Relaxed structures: SrTa on amorphous ZrO2

The learned potential PET-MAD made the oxide and the electrode by melting and quenching. DFT then relaxed the atoms toward forces of 0.1 eV/Å.

A periodic stack of oxide and electrode (O84Sr17Ta16Zr42), relaxed in r2SCAN:
159
Lattice="10.5 0 0 0 10.5 0 0 0 25.1054" pbc="T T T"
O 6.81 5.809 0.088
O 2.924 7.263 0.074
Zr 3.224 2.613 0.249
Zr 9.986 9.328 0.267
Zr 3.453 9.597 0.334
Zr 1.052 5.795 0.371
O 8.194 8.24 0.439
Zr 9.996 2.408 0.821
Zr 6.697 1.199 1.006
O 5.214 2.916 1.131
O 5.032 8.305 1.129
O 0.179 7.634 1.316
O 0.149 0.445 1.424
O 7.927 2.908 1.352
O 3.24 0.791 1.547
O 0.226 4.254 1.472
O 4.747 5.619 1.532
Zr 6.58 4.538 1.626
Zr 6.861 8.143 2.085
O 7.405 10.109 2.133
O 2.679 3.153 2.172
O 2.53 8.926 2.211
O 1.97 6.004 2.313
O 7.649 6.138 2.532
Zr 3.748 7.157 2.481
Zr 1.678 0.461 2.85
O 5.868 1.312 2.978
O 0.326 2.298 3.306
Zr 4.375 2.692 3.304
Zr 0.818 7.641 3.265
Zr 1.327 4.159 3.448
O 6.029 4.061 3.627
O 5.405 7.431 3.615
O 9.347 7.97 3.985
O 0.166 5.789 4.142
O 0.928 9.569 4.114
Zr 7.135 0.208 4.159
O 9.141 0.48 4.179
Zr 8.601 6.038 4.229
O 2.97 1.223 4.277
O 3.207 4.287 4.32
O 2.681 7.42 4.371
O 8.66 4.086 4.93
Zr 9.7 2.232 5.144
O 4.853 2.502 5.37
Zr 6.163 8.133 5.364
O 5.45 10.168 5.436
Zr 9.872 9.421 5.534
O 0.914 3.508 5.585
Zr 6.567 3.704 5.612
O 7.527 1.901 5.667
O 7.25 6.332 5.717
O 7.873 9.3 5.983
Zr 3.832 0.68 6.053
Zr 3.207 3.958 6.291
Zr 2.613 7.721 6.311
O 0.487 7.903 6.388
O 10.105 0.733 6.578
O 4.643 7.695 6.669
O 2.658 9.774 6.84
O 5.094 4.463 6.91
O 2.423 5.732 6.926
Sr 0.022 5.429 7.018
O 3.065 2.184 7.385
Sr 7.633 0.619 7.779
Sr 5.884 6.255 8.18
Sr 1.164 0.818 8.447
Sr 4.4 2.584 9.515
Sr 8.724 8.39 10.547
Sr 8.276 4.053 10.6
Sr 4.036 8.942 10.85
Ta 9.243 1.062 11.193
Ta 6.579 0.398 11.658
Ta 1.11 2.669 12.244
Sr 4.57 5.088 12.301
Sr 0.852 6.238 12.35
Ta 0.79 0.026 12.415
Ta 3.548 1.401 12.819
Ta 9.233 2.409 13.446
Ta 6.218 2.201 13.49
Ta 8.586 10.329 13.611
Sr 7.428 7.206 13.845
Ta 2.855 9.512 14.084
Ta 5.675 10.213 14.117
Ta 2.846 3.428 14.421
Ta 0.317 9.039 14.638
Ta 0.968 1.42 15.009
Ta 3.906 1.221 15.642
Sr 9.938 4.529 15.859
Sr 2.466 6.592 16.055
Sr 5.594 4.642 16.327
Sr 7.504 1.435 16.403
Ta 1.904 9.945 16.706
Ta 2.44 3.21 17.103
O 1.286 4.896 17.407
Sr 9.134 8.666 17.61
Sr 5.079 8.853 17.614
O 6.618 3.129 17.974
Zr 0.13 1.598 18.123
O 3.908 4.457 18.207
O 9.735 3.616 18.415
O 8.868 6.332 18.355
O 0.984 10.305 18.653
O 8.459 1.091 18.782
O 5.131 0.525 18.988
O 1.742 2.411 18.961
Zr 0.174 5.589 18.958
Zr 4.904 2.869 19.116
Zr 3.054 0.681 19.308
O 7.17 8.753 19.251
Zr 8.111 3.149 19.476
Zr 1.754 8.469 19.502
Zr 4.023 6.032 19.699
O 1.982 6.343 19.713
O 10.026 8.243 19.886
Zr 6.902 0.123 19.961
O 7.128 4.761 20.119
O 3.793 8.184 20.103
Zr 7.86 6.712 20.156
O 6.388 2.251 20.535
O 5.793 6.692 20.724
O 4.417 4.185 20.837
O 9.735 5.529 20.808
O 3.046 0.902 21.441
O 8.269 0.07 21.505
O 8.758 3.005 21.512
O 1.357 8.867 21.581
O 5.671 10.115 21.612
Zr 9.747 9.14 21.661
O 8.163 7.783 21.874
Zr 5.031 8.199 21.86
Zr 6.36 3.993 21.998
O 1.254 3.497 22.182
O 10.436 0.557 22.644
Zr 3.004 4.648 22.632
Zr 9.918 4.614 22.648
O 3.605 6.707 22.574
O 7.823 5.207 22.701
Zr 1.64 1.583 22.821
Zr 4.713 0.861 22.94
Zr 8.516 1.537 22.966
O 6.504 2.149 23.147
O 3.667 2.754 23.194
O 1.248 5.95 23.181
Zr 1.959 7.949 23.234
O 5.09 4.807 23.349
O 3.793 9.15 23.297
O 6.045 7.581 23.548
O 9.941 8.334 23.558
Zr 8.065 6.974 23.893
O 9.467 3.035 23.999
O 3.039 0.789 24.19
O 9.677 5.739 24.436
Zr 4.81 6.343 24.628
O 1.476 9.34 24.685
O 1.243 2.33 24.839
O 2.786 4.65 24.766
O 5.394 0.305 24.867
O 8.547 0.698 24.923

A periodic stack of oxide and electrode (O84Sr17Ta16Zr42), relaxed in r2SCAN:
159
Lattice="10.5 0 0 0 10.5 0 0 0 25.8026" pbc="T T T"
Zr 6.874 1.253 0.115
Zr 6.955 5.893 0.282
Zr 1.95 3.575 0.419
O 2.817 1.677 0.618
Zr 9.31 3.575 0.835
Zr 9.173 9.2 0.969
O 0.472 4.947 1.102
O 3.085 6.935 1.229
O 0.195 7.486 1.466
O 0.329 2.48 1.558
Zr 2.014 8.768 1.619
O 0.435 10.047 1.73
O 5.652 1.638 1.848
O 8.45 0.593 1.902
O 8.583 5.471 1.851
O 3.332 3.871 2.031
O 7.767 3.098 2.052
O 5.869 5.402 2.089
O 8.058 8.372 2.426
O 3.397 10.24 2.394
Zr 3.712 1.833 2.568
Zr 3.851 5.779 2.717
Zr 0.02 6.024 2.876
Zr 0.086 1.07 3.023
Zr 7.359 4.724 3.347
Zr 7.22 1.349 3.361
O 5.928 10.051 3.478
O 2.288 8.283 3.631
O 1.857 1.633 3.715
O 1.859 5.629 3.716
O 4.842 7.399 3.81
Zr 4.125 9.297 4.054
O 9.265 2.088 4.175
Zr 7.271 8.647 4.159
O 9.328 4.857 4.332
O 10.075 7.454 4.253
O 6.753 3.116 4.437
O 4.224 1.909 4.549
O 0.114 10.089 4.611
O 4.216 5.011 4.689
O 7.243 6.476 4.659
O 8.008 10.457 4.677
Zr 1.114 8.566 5.359
O 1.133 3.621 5.606
Zr 2.348 5.207 5.717
O 2.9 9.942 5.65
Zr 2.343 1.813 5.827
Zr 9.092 6.416 5.804
Zr 5.305 6.526 5.828
Zr 9.68 3.152 5.87
O 5.569 8.688 5.902
Zr 5.288 3.037 5.999
O 8.432 8.417 6.167
Zr 9.3 0.011 6.291
O 0.745 6.589 6.316
O 0.349 1.474 6.637
O 6.03 4.833 6.627
O 8.311 1.887 6.833
O 3.363 3.431 6.769
O 3.503 6.573 6.769
Ta 4.577 10.348 6.939
O 9.125 4.758 6.997
O 0.386 9.284 7.153
Ta 6.934 8.837 7.652
Ta 6.862 1.15 7.982
Ta 4.129 1.969 8.442
Sr 7.332 4.771 8.594
Sr 10.254 7.568 8.754
Sr 1.138 0.46 8.853
Sr 3.783 6.786 9.207
Ta 5.068 10.039 9.553
Ta 7.819 10.178 10.03
Ta 6.87 7.878 10.108
Sr 6.049 2.487 11.24
Sr 0.289 4.129 11.455
Sr 9.493 8.278 12.552
Sr 2.067 0.608 12.727
Sr 5.651 9.601 12.774
Sr 2.75 6.842 13.234
Ta 3.613 3.506 13.356
Sr 6.698 5.603 13.49
Sr 8.812 1.642 14.258
Ta 5.562 2.469 14.717
Ta 1.533 3.825 14.861
Ta 3.169 1.672 15.675
Ta 4.137 4.606 15.69
Ta 0.715 1.812 16.386
Sr 1.396 8.892 16.442
Sr 5.307 9.659 16.364
Sr 9.399 4.825 17.068
Ta 5.045 2.686 17.41
Ta 2.247 3.858 17.61
Ta 2.581 1.358 18.414
Sr 8.567 1.411 18.462
O 5.234 8.819 18.545
Sr 5.279 6.12 18.635
O 0.78 4.97 18.681
O 8.672 9.376 18.833
O 1.619 8.289 18.902
O 5.834 3.45 19.214
O 3.267 4.88 19.34
O 8.639 3.724 19.472
Zr 6.834 9.185 19.689
Zr 0.09 9.568 19.678
Zr 1.899 6.41 19.785
Zr 3.377 9.379 19.823
O 10.058 6.567 20.241
Zr 3.924 3.187 20.272
O 3.705 7.253 20.406
O 6.926 7.264 20.386
O 7.121 0.56 20.486
O 3.663 0.887 20.486
O 10.034 0.891 20.464
Zr 10.277 4.423 20.485
Zr 7.078 3.637 20.916
O 5.159 9.253 21.106
O 1.578 9.614 21.275
Zr 1.608 1.284 21.476
O 1.488 5.452 21.453
O 9.309 9.009 21.54
O 5.76 5.02 21.614
Zr 8.652 7.007 21.696
O 5.482 2.516 21.817
O 8.639 4.904 21.874
O 0.316 3.137 22.035
Zr 5.184 7.142 22.017
Zr 8.688 0.506 22.059
O 2.91 3.077 22.065
Zr 5.203 0.5 22.178
O 8.103 2.44 22.288
O 10.487 0.469 23.046
O 7.048 7.344 22.999
O 6.928 10.276 23.023
Zr 0.546 8.92 23.145
O 3.383 0.542 23.166
Zr 1.739 4.46 23.224
O 9.997 7.099 23.23
O 4.066 5.872 23.299
O 2.234 8.03 23.362
Zr 4.923 3.843 23.536
Zr 9.334 3.581 23.569
O 4.796 8.47 23.554
O 5.402 1.893 24.508
Zr 6.662 8.7 24.563
O 0.559 3.303 24.727
O 3.252 3.72 24.658
O 6.255 4.563 24.767
O 1.749 5.901 24.827
Zr 3.438 7.291 24.779
Zr 3.785 0.487 25.114
O 8.885 5.036 25.087
O 0.067 8.721 25.129
O 8.402 2.442 25.172
Zr 10.327 6.555 25.237
O 8.026 10.125 25.365
O 5.544 7.197 25.612
O 8.184 7.527 25.63
O 2.913 9.21 25.66
O 5.538 10.141 25.653

A periodic stack of oxide and electrode (O84Sr17Ta16Zr42), relaxed in r2SCAN:
159
Lattice="10.5 0 0 0 10.5 0 0 0 26.1514" pbc="T T T"
O 3.017 2.233 0.055
Zr 4.308 3.974 0.206
Zr 7.833 9.439 0.19
O 5.976 5.208 0.343
O 9.423 3.358 0.419
Zr 7.629 2.049 0.531
O 2.001 8.034 0.456
O 5.552 2.273 0.572
O 3.004 5.386 0.85
O 0.947 0.945 1.019
O 9.85 8.814 0.964
O 6.266 0.012 1.195
O 3.45 10.344 1.29
O 8.738 0.545 1.366
O 8.352 5.642 1.509
Zr 6.323 6.761 1.639
O 0.456 5.832 1.745
O 1.289 3.353 1.8
O 4.899 8.143 1.828
Zr 2.673 1.675 2.187
O 7.605 8.311 2.242
Zr 9.554 7.262 2.307
Zr 2.477 8.741 2.307
O 7.547 3.14 2.371
O 4.027 3.52 2.411
Zr 9.651 4.035 2.49
Zr 10.279 10.481 2.588
Zr 2.336 4.921 2.861
Zr 5.607 9.695 3.002
O 2.689 6.895 3.211
O 1.841 0.076 3.283
Zr 5.83 2.631 3.33
O 0.426 8.452 3.339
O 4.43 1.016 3.351
O 10.03 2.114 3.393
O 6.147 6.02 3.46
O 6.808 0.865 3.947
O 8.947 5.89 3.9
O 0.588 4.471 4.088
O 3.866 9.038 4.096
O 2.424 2.363 4.321
O 9.392 10.122 4.635
O 6.566 8.867 4.688
O 3.241 5.07 4.815
Zr 2.963 0.219 5.102
Zr 6.92 6.851 5.07
Zr 0.505 2.459 5.175
O 5.69 3.351 5.193
Zr 3.239 7.18 5.166
Zr 7.65 10.432 5.464
Zr 10.052 5.649 5.579
O 1.149 6.877 5.707
O 1.02 0.569 5.785
O 9.063 7.568 5.844
Zr 0.265 8.915 5.756
Zr 3.534 3.399 5.975
O 9.464 3.639 6.028
O 5.056 6.888 6.001
O 2.431 8.949 6.205
O 4.016 1.344 6.345
Zr 7.47 3.418 6.322
O 7.452 5.497 6.528
O 1.618 3.44 6.646
O 7.627 1.431 6.85
O 10.306 9.265 7.651
O 4.108 3.813 7.831
Sr 5.444 5.741 8.181
Sr 8.722 7.549 8.252
Sr 5.229 1.44 8.385
Sr 1.992 8.697 8.737
Sr 1.914 3.982 8.966
Sr 9.184 0.655 9.129
Sr 6.042 8.351 11.474
Sr 9.661 5.803 11.587
Sr 2.4 0.742 11.964
Sr 5.804 3.131 12.41
Ta 9.846 9.685 12.702
Sr 2.962 6.315 13.079
Ta 7.454 0.057 13.336
Ta 9.338 1.945 13.26
Ta 0.946 3.526 13.849
Ta 8.495 4.391 14.242
Ta 8.517 8.04 14.439
Ta 4.979 0.234 14.461
Ta 0.673 8.626 14.704
Ta 0.05 5.94 14.805
Ta 1.072 0.889 14.852
Ta 3.58 2.254 15.183
Ta 7.174 1.99 15.356
Ta 9.26 0.113 15.642
Ta 9.877 3.099 15.956
Ta 6.856 9.812 16.29
Sr 3.436 8.638 16.817
Sr 6.303 4.875 17.05
Ta 5.156 1.143 17.154
Sr 2.353 4.818 17.215
Sr 9.681 7.569 17.62
Sr 1.746 1.304 18.117
O 4.218 5.016 19.036
O 1.649 6.352 19.061
O 4.312 7.981 19.178
O 5.35 1.436 19.341
O 6.76 3.823 19.316
O 2.517 10.042 19.612
Sr 7.851 1.179 19.71
Zr 4.65 9.92 19.727
O 10.191 8.364 19.903
Zr 4.75 3.252 20.01
Zr 3.391 6.521 20.116
O 0.291 1.313 20.158
O 9.763 4.43 20.477
Zr 7.825 4.998 20.46
Zr 0.287 6.347 20.623
O 6.557 9.598 20.729
Zr 0.824 9.864 20.689
Zr 8.231 8.314 20.933
O 6.791 6.745 20.963
Zr 0.501 3.003 21.33
O 1.975 7.693 21.433
O 1.558 4.91 21.585
O 4.223 5.652 21.844
O 9.321 10.005 21.8
O 4.278 10.458 21.775
O 4.303 2.813 21.954
O 6.645 4.335 22.049
O 9.548 7.03 22.143
O 9.578 2.421 22.528
O 1.648 10.139 22.481
O 7.096 1.177 22.567
Zr 5.985 6.484 22.735
O 1.868 2.651 22.872
O 4.69 8.088 22.947
O 7.377 8.363 22.944
Zr 5.925 9.887 22.943
Zr 3.081 1.05 22.982
Zr 2.916 4.524 23.109
Zr 6.117 2.864 23.323
Zr 2.604 8.294 23.289
Zr 9.094 0.717 23.465
O 7.575 5.937 23.883
O 4.884 1.227 24.025
O 2.813 6.368 24.111
Zr 9.134 7.491 24.061
O 4.595 4.056 24.306
O 0.842 7.938 24.354
O 2.957 10.032 24.622
O 0.265 1.114 24.709
O 9.324 9.409 24.733
O 7.327 3.354 24.913
O 1.648 4.263 24.923
O 5.9 9.508 25.003
O 7.782 0.788 25.108
O 9.91 5.948 25.215
Zr 8.043 5.127 25.689
Zr 1.447 6.24 25.726
Zr 4.699 0.355 25.937
Zr 0.879 2.629 25.905
O 7.677 7.447 25.885
Zr 0.862 9.688 25.868

A periodic stack of oxide and electrode (O84Sr17Ta16Zr42), relaxed in r2SCAN:
159
Lattice="10.5 0 0 0 10.5 0 0 0 24.9625" pbc="T T T"
O 5.943 4.059 0.051
Zr 0.283 7.47 0.119
Zr 7.573 5.489 0.153
Zr 7.155 8.986 0.169
O 8.043 0.331 0.265
Zr 6.609 2.075 0.252
O 8.45 3.378 0.296
Zr 3.925 6.815 0.329
Zr 3.767 10.349 0.34
O 2.103 6.293 0.853
O 10.28 1.664 1.182
O 8.128 7.569 1.335
O 3.421 8.613 1.311
O 2.455 0.881 1.543
O 4.935 1.431 1.521
O 0.108 4.242 1.47
O 10.403 9.439 1.547
O 5.841 9.373 1.8
O 2.748 4.001 1.958
O 4.966 6.462 2.059
O 0.072 6.896 2.087
O 7.664 4.936 2.154
O 7.3 2.051 2.264
Zr 8.993 3.224 2.356
Zr 1.392 5.351 2.64
Zr 3.481 2.411 2.732
Zr 0.779 0.497 2.752
Zr 6.331 0.405 3.072
Zr 9.245 8.112 3.06
Zr 4.202 8.199 3.282
Zr 6.211 5.504 3.43
O 8.131 9.882 3.406
O 9.836 1.792 3.722
O 4.855 3.952 3.747
O 2.56 6.904 3.765
O 9.902 4.388 3.902
O 1.897 1.845 3.967
O 7.646 7.054 4.111
O 4.722 1.379 4.202
O 0.128 9.672 4.292
O 5.524 9.406 4.418
O 1.972 4.463 4.571
O 5.12 6.742 4.83
O 10.206 7.121 4.753
O 7.229 4.375 4.91
O 7.236 1.437 4.963
Zr 8.924 0.362 5.123
Zr 0.483 3.048 5.13
Zr 1.656 8.348 5.163
Zr 5.754 2.881 5.338
Zr 3.422 5.58 5.41
Zr 8.935 5.636 5.39
Zr 4.157 10.341 5.73
Zr 6.684 8.05 5.824
O 10.179 1.484 6.28
O 7.998 9.51 6.329
O 4.65 4.308 6.411
O 10.133 4.488 6.506
O 2.331 6.753 6.628
O 2.339 9.751 6.554
O 5.064 1.52 6.819
O 7.683 6.596 6.801
O 5.239 9.039 6.97
Sr 0.912 0.662 8.071
Sr 6.752 0.215 8.209
Sr 0.926 5.284 8.315
Sr 4.227 3.237 8.434
Sr 3.485 8.141 8.466
Sr 7.339 5.985 9.177
Sr 9.674 8.914 11.146
Sr 3.546 1.289 11.339
Ta 6.085 3.461 11.345
Ta 4.38 5.876 11.331
Ta 5.673 8.282 11.353
Ta 6.757 0.309 11.73
Sr 9.288 2.59 11.965
Ta 3.104 8.43 12.081
Ta 6.727 5.54 12.849
Sr 1.132 5.807 12.833
Ta 4.357 4.115 13.471
Ta 6.139 2.09 13.609
Ta 7.254 8.055 13.63
Ta 4.99 9.736 13.656
Ta 4.455 6.934 13.858
Ta 7.869 0.117 14.236
Sr 1.859 0.914 14.356
Ta 9.915 8.982 14.421
Ta 9.239 6.826 15.374
Sr 2.123 8.16 16.307
Sr 6.189 5.395 16.39
Sr 9.288 2.638 16.456
Sr 2.106 4.57 16.625
Sr 6.016 8.826 16.672
Sr 5.142 1.739 16.847
Ta 9.535 9.095 17.172
Ta 9.585 6.363 17.847
O 7.513 2.241 18.11
O 0.724 2.853 18.188
O 0.731 9.65 18.24
O 5.151 3.715 18.332
O 5.681 7.153 18.344
O 1.139 6.308 18.401
O 7.725 5.44 18.468
O 5.675 10.448 18.558
O 3.177 1.395 18.671
O 3.17 8.392 18.726
Zr 7.763 0.33 18.975
Zr 0.878 1.086 19.217
Zr 7.048 3.765 19.302
O 2.853 4.771 19.292
Zr 3.999 6.635 19.357
Zr 0.669 4.496 19.485
Zr 7.456 7.345 19.503
Zr 1.01 8.111 19.591
Zr 3.942 10.196 19.646
Zr 3.887 3.068 19.871
O 9.537 1.122 20.079
O 7.929 9.19 20.242
O 8.684 3.83 20.6
O 2.002 9.991 20.582
O 1.592 2.409 20.772
O 5.476 6.513 20.82
O 6.947 1.016 20.909
O 5.771 3.56 20.869
O 4.114 1.323 21.08
O 2.715 7.165 21.058
O 0.521 5.295 21.391
O 4.726 9.28 21.367
O 8.174 6.963 21.493
O 0.238 8.425 21.499
Zr 8.591 1.939 21.76
O 3.491 3.907 21.775
Zr 8.844 8.884 22.058
Zr 9.069 5.232 22.166
Zr 5.526 0.593 22.42
Zr 2.288 5.506 22.403
Zr 5.464 7.605 22.525
Zr 2.203 8.896 22.506
Zr 2.488 2.13 22.647
O 9.305 0.308 22.707
O 9.555 3.34 22.908
Zr 5.385 4.014 22.909
O 6.852 9.11 22.9
O 7.204 5.042 23.029
O 6.925 2.145 23.135
O 3.13 0.183 23.278
O 4.248 5.788 23.38
O 4.451 2.3 23.539
O 1.552 7.013 23.468
O 1.766 3.943 23.66
O 3.926 8.317 23.738
O 0.876 1.538 23.829
O 9.167 8.607 24.14
O 9.518 5.837 24.223
O 1.159 9.291 24.258
O 5.62 0.12 24.45
O 6.211 7.114 24.523
Zr 0.091 3.28 24.648
Zr 10.069 0.1 24.701

A periodic stack of oxide and electrode (O84Sr17Ta16Zr42), relaxed in r2SCAN:
159
Lattice="10.5 0 0 0 10.5 0 0 0 24.9274" pbc="T T T"
O 0.753 9.579 0.047
Zr 2.128 7.955 0.192
Zr 2.444 2.993 0.297
Zr 7.456 3.502 0.281
Zr 9.803 0.306 0.541
Zr 9.962 5.92 0.591
O 5.912 10.043 0.781
O 3.685 6.852 1.115
O 5.932 2.124 1.162
O 0.945 4.284 1.184
O 8.557 1.918 1.264
O 3.534 4.397 1.297
O 6.063 4.761 1.277
O 6.302 7.533 1.312
O 3.045 9.385 1.508
O 0.694 1.547 1.748
O 8.652 4.544 1.845
O 0.978 6.992 1.767
O 8.95 7.108 1.901
O 3.366 1.987 1.971
O 8.796 9.871 2.119
Zr 7.049 0.506 2.151
Zr 4.584 8.389 2.358
Zr 10.047 3.122 2.543
Zr 2.282 5.549 2.516
Zr 7.195 6.112 2.553
Zr 4.958 3.342 2.741
Zr 2.18 0.628 2.942
Zr 9.71 8.293 3.397
O 0.918 9.518 3.513
O 6.045 9.505 3.456
O 3.082 7.209 3.569
O 0.608 4.621 3.696
O 5.615 7.001 3.742
O 6.53 4.449 3.824
O 3.701 4.664 3.774
O 6.677 1.401 3.851
O 9.348 2.157 4.048
O 3.553 9.941 4.014
O 8.176 6.996 4.196
O 4.506 2.374 4.529
O 1.93 1.671 4.659
Zr 2.146 8.499 4.899
O 8.715 9.367 4.883
O 0.354 7.358 4.977
Zr 6.83 8.268 5.05
Zr 5.007 0.489 5.061
Zr 8.281 1 5.317
Zr 4.354 6.208 5.273
Zr 0.357 5.271 5.621
Zr 3.073 3.464 5.696
Zr 7.035 4.462 5.819
O 2.39 5.619 5.773
O 3.997 8.107 5.895
O 6.588 10.152 6.018
O 7.406 2.54 6.283
O 4.916 4.459 6.288
O 8.937 4.959 6.289
O 6.368 6.649 6.263
O 0.942 3.484 6.545
O 1.595 9.524 6.534
O 9.796 0.89 6.641
Zr 1.419 1.138 6.715
O 3.921 0.647 6.785
Sr 9.89 8.934 7.172
Sr 9.153 2.951 7.929
Sr 3.497 8.871 8.102
Ta 4.544 4.132 8.345
Ta 1.948 3.714 8.435
Ta 3.894 1.602 8.586
Sr 6.899 6.618 8.695
Ta 1.442 1.317 9.713
Ta 3.342 5.634 10.053
Ta 3.073 3.147 10.921
Sr 1.057 8.419 11.023
Sr 10.457 4.351 11.163
Sr 8.238 0.055 11.363
Sr 6.148 3.564 11.371
Ta 3.8 0.504 11.455
Sr 5.295 7.863 11.977
Ta 1.159 1.214 12.288
Sr 2.665 5.506 13.54
Ta 2.792 9.745 13.62
Ta 3.749 2.106 13.684
Sr 8.816 6.881 13.719
Ta 5.43 0.054 13.983
Ta 0.105 10.01 14.166
Sr 8.379 2.665 14.431
Ta 8.005 9.868 14.84
Ta 1.212 1.958 14.858
Ta 3.178 0.488 15.937
Ta 9.721 0.52 16.525
Sr 5.425 7.814 16.548
Sr 1.719 7.881 16.634
Sr 3.787 3.728 16.926
Sr 6.379 0.814 17.201
Sr 8.954 7.875 17.482
O 2.853 9.888 17.563
O 8.598 1.181 18.046
O 3.588 7.312 18.125
O 2.352 4.847 18.516
O 5.114 4.871 18.659
O 0.265 6.81 18.734
O 7.069 7.028 18.67
Zr 2.08 1.091 18.792
O 8.867 4.295 18.864
O 5.487 9.591 18.908
O 0.393 2.527 19.047
Zr 0.462 4.669 19.057
Zr 7.001 5.05 19.232
Zr 3.438 8.99 19.406
Zr 8.903 2.295 19.617
Zr 3.674 5.9 19.635
O 1.46 9.75 19.63
O 3.391 2.234 20.022
O 6.76 2.832 19.954
O 8.892 8.854 19.987
Zr 4.991 0.857 20.248
Zr 6.779 8.471 20.172
Zr 0.322 8.161 20.348
O 4.919 7.502 20.613
O 2.271 7.329 20.864
O 6.936 10.476 20.852
O 0.803 4.314 20.965
O 6.901 5.433 21.131
O 3.955 9.904 21.242
O 9.269 1.388 21.392
O 3.382 4.867 21.405
O 10.079 6.721 21.612
O 1.513 1.704 21.847
O 8.626 3.773 21.753
Zr 3.124 2.955 21.995
Zr 6.652 3.315 22.031
Zr 8.632 10.024 21.988
O 4.992 1.972 22.123
O 0.121 9.486 22.073
O 7.506 8.191 22.163
Zr 1.448 5.801 22.373
Zr 4.239 8.169 22.488
Zr 10.352 3.07 22.583
Zr 8.533 5.793 22.582
Zr 1.462 0.123 23.119
O 5.502 9.695 23.343
O 1.636 3.862 23.406
O 3.166 6.552 23.539
O 2.72 9.065 23.468
O 6.569 4.659 23.632
O 7.004 2.058 23.676
O 5.568 7.13 23.67
O 4.083 3.645 23.95
O 0.102 1.489 24.002
O 3.116 1.29 24.067
O 0.705 6.691 24.129
O 8.412 9.963 24.083
Zr 5.231 0.998 24.203
O 9.204 4.232 24.226
O 8.402 6.812 24.358
Zr 6.947 8.416 24.421
Zr 4.724 5.475 24.619

A periodic stack of oxide and electrode (O84Sr17Ta16Zr42), relaxed in r2SCAN:
159
Lattice="10.5 0 0 0 10.5 0 0 0 25.3109" pbc="T T T"
Zr 6.461 8.851 0.157
Zr 3.986 0.357 0.33
Zr 7.824 2.2 0.473
Zr 3.674 3.733 0.568
O 6.796 0.422 1.118
O 1.844 3.007 1.133
O 7.509 4.238 1.067
O 10.308 5.224 1.125
Zr 9.607 7.109 1.12
O 5.993 7.013 1.2
O 9.806 2.742 1.314
O 2.21 0.162 1.381
O 4.793 9.251 1.389
O 8.1 8.696 1.462
O 4.591 1.978 1.612
O 2.495 7.769 1.7
O 10.417 0.264 2.037
O 4.018 5.135 2.01
Zr 4.284 7.367 2.356
Zr 8.395 10.388 2.503
Zr 8.952 4.184 2.63
O 10.478 8.131 2.592
Zr 1.042 2.005 2.651
O 7.784 2.075 2.681
O 8.703 6.262 2.86
Zr 1.681 9.172 2.886
Zr 5.736 1.507 3.268
O 2.785 2.879 3.634
O 0.109 3.423 3.734
O 3.53 8.7 3.879
O 6.783 10.357 3.894
Zr 3.954 4.554 4.068
O 5.248 6.376 4.071
O 1.595 0.471 4.202
O 5.816 3.263 4.281
Zr 9.433 7.525 4.318
O 2.581 5.898 4.426
O 9.174 9.743 4.371
O 8.452 4.196 4.672
O 4.404 0.799 4.772
O 0.84 8.372 4.838
O 10.35 6.11 5.345
Zr 2.812 1.974 5.497
O 7.755 7.773 5.481
Zr 3.899 9.442 5.731
Zr 10.445 4.057 5.795
Zr 5.92 6.926 5.822
Zr 7.642 10.012 5.796
Zr 7.161 3.5 5.933
O 3.689 3.688 5.961
Zr 1.809 6.872 5.997
Zr 0.751 10.086 6.022
O 0.834 2.189 6.216
O 7.401 1.502 6.306
O 3.95 7.255 6.528
O 5.814 9.107 6.508
O 6.151 5.138 6.658
O 2.717 0.283 6.79
O 9.391 9.963 6.974
O 1.331 5.082 7.082
O 9.015 3.766 7.174
Sr 3.808 4.921 8.003
Sr 9.167 1.557 8.265
Sr 5.674 8.548 9.08
Sr 9.713 8.566 9.088
Sr 2.626 0.667 9.186
Sr 10.403 4.815 9.185
Sr 6.012 2.459 10.582
Sr 2.48 7.549 11.453
Ta 0.254 0.141 11.592
Ta 8.025 10.435 11.58
Ta 5.613 5.785 11.718
Ta 9.332 2.343 11.883
Ta 7.543 7.651 11.868
Ta 8.082 4.743 11.956
Ta 5.479 9.599 12.244
Sr 2.638 3.027 12.323
Ta 9.811 8.651 13.144
Ta 6.537 1.304 13.656
Ta 5.222 7.344 13.763
Ta 5.634 4.23 13.901
Ta 9.636 0.659 14.096
Sr 0.281 5.326 14.069
Ta 7.53 6.123 14.2
Sr 2.658 10.122 14.223
Ta 8.224 3.261 14.335
Ta 7.378 9.187 14.303
Ta 7.924 0.911 15.909
Sr 3.582 5.54 16.745
Sr 9.584 8.267 16.974
Sr 5.119 2.093 17.204
Sr 0.783 2.083 17.325
Sr 7.819 4.698 17.368
Sr 5.304 8.856 17.35
O 1.135 7.088 18.083
O 9.909 3.726 18.386
O 4.746 4.111 18.485
O 4.132 7.095 18.457
O 7.385 8.717 18.571
O 9.049 6.438 18.708
O 2.963 9.708 18.657
O 7.292 2.436 18.966
O 5.516 0.282 19.106
Zr 0.379 5.416 19.147
O 9.674 0.92 19.158
O 2.81 2.075 19.157
Zr 7.559 0.102 19.275
Zr 2.531 7.816 19.26
Zr 3.185 3.918 19.923
Zr 3.721 0.484 20.046
Zr 9.066 2.821 20.017
Zr 6.146 3.904 20.08
Zr 7.936 7.428 20.108
O 6.597 5.907 20.405
O 2 5.875 20.453
O 9.006 9.209 20.496
O 1.304 8.733 20.734
O 9.877 4.571 20.803
Zr 0.073 10.418 20.778
O 7.321 0.565 21.411
O 6.377 8.24 21.384
O 4.032 9.302 21.365
O 2.019 0.51 21.467
O 9.923 1.746 21.62
O 7.627 3.236 21.619
O 4.483 4.766 21.65
O 2.185 3.484 21.817
O 8.838 6.804 21.943
O 4.596 1.29 22.01
Zr 5.483 6.537 22.177
Zr 5.86 9.978 22.339
Zr 2.35 8.852 22.526
Zr 8.826 4.756 22.552
Zr 2.017 5.562 22.63
O 3.464 7.067 22.652
Zr 5.614 3.062 22.794
Zr 2.464 1.857 22.921
O 10.277 10.02 22.89
O 0.968 7.408 22.974
Zr 8.608 1.114 23.054
O 6.842 5.147 23.079
Zr 9.406 8.158 23.328
O 0.15 5.022 23.409
O 7.698 9.448 23.598
O 6.831 1.797 23.951
O 5.867 7.35 24.024
O 8.981 3.217 24.084
O 2.412 10.193 24.127
O 0.906 1.876 24.205
O 5.138 9.964 24.225
O 3.87 2.092 24.403
O 2.386 4.546 24.454
O 5.178 4.326 24.658
O 8.463 6.752 24.72
O 9.113 0.724 25.052
Zr 0.382 3.776 25.058
Zr 6.609 5.661 25.14
Zr 0.536 0.035 25.216
O 10.418 8.581 25.157
